Relaxed structures from a DFT study of these cases:
- S in place of one Si atom in the top plane of the Si-terminated Mo3Si(110) surface
- S in place of one Si atom 3.2 Å below the Si-terminated Mo3Si(110) surface

They can include metastable forms, forms that only their symmetry keeps from distorting, and reference structures, such as a clean host or a free molecule. Many lattices were held, and may come from another functional. Learned potentials proposed many of the starting structures, and made any amorphous part.

A slab (36 Mo, 1 S and 15 Si atoms), relaxed in rev-vdW-DF2 with the first 16 atoms held:
52
Lattice="8.4742 0 0 -2.8247 7.9895 0 0 0 23.9" pbc="T T F"
Si 0 0 5.5
Si 4.237 0 5.5
Si -1.412 3.995 5.5
Si 2.825 3.995 5.5
Mo 6.356 1.498 6.365
Mo 0.706 2.497 6.365
Mo 0.706 5.493 6.365
Mo 3.531 6.491 6.365
Mo 2.119 0 7.23
Mo 3.531 1.997 7.23
Mo 4.943 3.995 7.23
Mo -2.119 5.992 7.23
Mo 7.768 0.499 8.095
Mo -0.706 3.495 8.095
Mo 2.119 4.494 8.095
Mo 2.119 7.49 8.095
Si 1.409 2 8.932
Si 5.651 1.996 8.933
Si 0.002 5.991 8.928
Si 4.233 5.994 8.932
Mo 3.51 0.509 9.829
Mo 3.552 3.481 9.838
Mo 6.339 4.51 9.829
Mo -2.101 7.478 9.828
Mo 6.352 0.002 10.679
Mo 7.765 1.999 10.679
Mo 0.706 3.998 10.664
Mo 2.116 5.991 10.664
Mo 2.112 1.502 11.544
Mo 4.937 5.497 11.544
Mo 4.962 2.483 11.55
Mo -0.709 6.494 11.552
Si 4.229 0.001 12.41
Si 8.45 0.017 12.418
Si 2.83 3.991 12.406
Si 7.058 4.001 12.41
Mo 6.416 1.455 13.348
Mo 0.642 2.571 13.27
Mo 0.786 5.436 13.262
Mo 3.439 6.526 13.27
Mo 2.117 0.011 14.102
Mo 3.5 2.005 14.086
Mo 4.925 4.021 14.087
Mo 6.345 5.989 14.102
Mo 7.956 0.367 15.024
Mo -0.793 3.523 15.05
Mo 2.064 7.563 15.05
Mo 2.17 4.458 15.088
S 5.63 2.011 15.614
Si 0.073 5.941 15.632
Si 1.352 2.047 15.659
Si 4.17 6.033 15.659

A slab (36 Mo, 1 S and 15 Si atoms), relaxed in rev-vdW-DF2 with the first 16 atoms held:
52
Lattice="8.4742 0 0 -2.8247 7.9895 0 0 0 23.9" pbc="T T F"
Si 0 0 5.5
Si 4.237 0 5.5
Si -1.412 3.995 5.5
Si 2.825 3.995 5.5
Mo 6.356 1.498 6.365
Mo 0.706 2.497 6.365
Mo 0.706 5.493 6.365
Mo 3.531 6.491 6.365
Mo 2.119 0 7.23
Mo 3.531 1.997 7.23
Mo 4.943 3.995 7.23
Mo -2.119 5.992 7.23
Mo 7.768 0.499 8.095
Mo -0.706 3.495 8.095
Mo 2.119 4.494 8.095
Mo 2.119 7.49 8.095
Si 1.415 2.002 8.925
Si 5.649 1.998 8.935
Si -0.005 5.996 8.925
Si 4.234 5.988 8.925
Mo 3.515 0.516 9.832
Mo 3.552 3.481 9.842
Mo 6.334 4.503 9.832
Mo -2.098 7.476 9.839
Mo 6.333 0.002 10.641
Mo 7.759 2.018 10.641
Mo 0.706 3.998 10.657
Mo 2.115 5.991 10.657
Mo 2.101 1.495 11.549
Mo 4.94 5.51 11.549
Mo -0.67 6.466 11.536
Mo 4.953 2.49 11.569
S 8.446 0.021 12.317
Si 4.237 0.008 12.409
Si 2.837 3.986 12.413
Si 7.054 3.992 12.409
Mo 6.5 1.396 13.281
Mo 0.621 2.557 13.273
Mo 0.802 5.425 13.265
Mo 3.445 6.552 13.273
Mo 2.099 0.002 14.096
Mo 3.538 1.987 14.116
Mo 4.956 3.991 14.116
Mo 6.347 6.01 14.096
Mo -0.786 3.571 15.066
Mo 2.194 4.441 15.074
Mo 2.021 7.54 15.066
Mo 7.792 0.482 15.2
Si 5.713 1.953 15.641
Si 0.039 5.964 15.622
Si 1.341 2.045 15.653
Si 4.169 6.044 15.653
